Relaxed structures: AlSb/InAs0.4375P0.5625 on InAs0.4375P0.5625(001)

Each layer is strained to the substrate's lattice, and an alloy is one quasirandom cell.

Bulk AlSb, strained in its (001) plane (AlSb), relaxed in r2SCAN+rVV10:
{"group": "I-4m2", "cell": {"a": 4.224, "c": 6.351}, "sites": [["Al", "2d", 0, 0.5, 0.75], ["Sb", "2b", 0, 0, 0.5]]}

A superlattice of the two layers (24 Al, 9 As, 24 In, 15 P and 24 Sb atoms), relaxed in r2SCAN:
96
Lattice="8.4471 0 0 0 8.4471 0 0 0 36.9547" pbc="T T T"
Al 4.233 4.225 0.786
Al 8.438 4.268 0.816
Al 0.001 8.402 0.801
Al 4.223 8.445 0.772
Sb 2.12 4.231 2.375
Sb 6.327 4.231 2.393
Sb 2.12 8.439 2.373
Sb 6.328 8.44 2.373
Al 2.112 2.111 3.952
Al 6.335 2.107 3.958
Al 2.121 6.335 3.967
Al 6.326 6.34 3.973
Sb 0.002 2.11 5.546
Sb 4.222 2.11 5.547
Sb 0.002 6.337 5.549
Sb 4.222 6.337 5.565
Al 0.001 0.001 7.138
Al 4.222 0.004 7.144
Al 0 4.223 7.137
Al 4.223 4.219 7.142
Sb 2.11 0.001 8.73
Sb 6.336 0.001 8.729
Sb 2.11 4.222 8.73
Sb 6.336 4.222 8.729
Al 2.111 2.111 10.319
Al 6.336 2.111 10.32
Al 2.111 6.336 10.318
Al 6.335 6.336 10.319
Sb 0.001 2.109 11.906
Sb 4.223 2.11 11.908
Sb 0 6.337 11.909
Sb 4.223 6.337 11.909
Al 4.225 0 13.503
Al 8.446 0.002 13.5
Al 0.003 4.221 13.491
Al 4.219 4.223 13.494
Sb 2.11 0.003 15.091
Sb 6.337 0.002 15.095
Sb 2.11 4.221 15.088
Sb 6.337 4.22 15.071
Al 2.111 2.112 16.688
Al 6.335 2.124 16.679
Al 2.103 6.335 16.678
Al 6.344 6.323 16.669
Sb 4.227 6.322 18.224
Sb 4.227 2.125 18.251
Sb 8.443 2.125 18.253
Sb 8.443 6.323 18.253
In 8.403 0.001 20.026
In 4.266 8.434 20.007
In 0.006 4.223 20.07
In 4.219 4.238 20.052
P 2.12 4.234 21.534
P 6.328 4.232 21.509
As 2.119 8.438 21.524
P 6.327 8.438 21.513
In 6.299 2.114 22.955
In 2.153 2.151 23.021
In 6.332 6.333 22.987
In 2.113 6.298 23.054
P 4.25 2.118 24.482
As 8.426 2.117 24.497
P 4.247 6.33 24.477
P 8.422 6.329 24.476
In 4.274 4.227 25.942
In 4.268 8.445 25.934
In 8.396 4.275 25.994
In 8.401 8.394 25.985
As 2.127 4.24 27.467
P 6.318 4.24 27.471
As 2.127 8.43 27.466
P 6.318 8.431 27.471
In 6.332 2.118 28.906
In 2.113 2.111 28.995
In 2.163 6.336 29.044
In 6.289 6.33 28.956
As 4.251 2.12 30.508
As 8.418 2.122 30.506
P 4.253 6.326 30.505
As 8.422 6.326 30.502
In 4.237 4.272 32.03
In 4.277 8.399 31.993
In 8.392 8.445 32.041
In 8.437 4.227 32.079
P 2.13 4.242 33.503
P 6.32 4.24 33.527
As 2.127 8.431 33.504
P 6.317 8.43 33.532
In 6.283 2.114 34.958
In 2.166 2.155 34.981
In 2.115 6.295 35.035
In 6.331 6.332 35.012
P 4.231 2.12 36.506
As 8.442 2.119 36.485
P 4.229 6.327 36.508
P 8.441 6.327 36.5
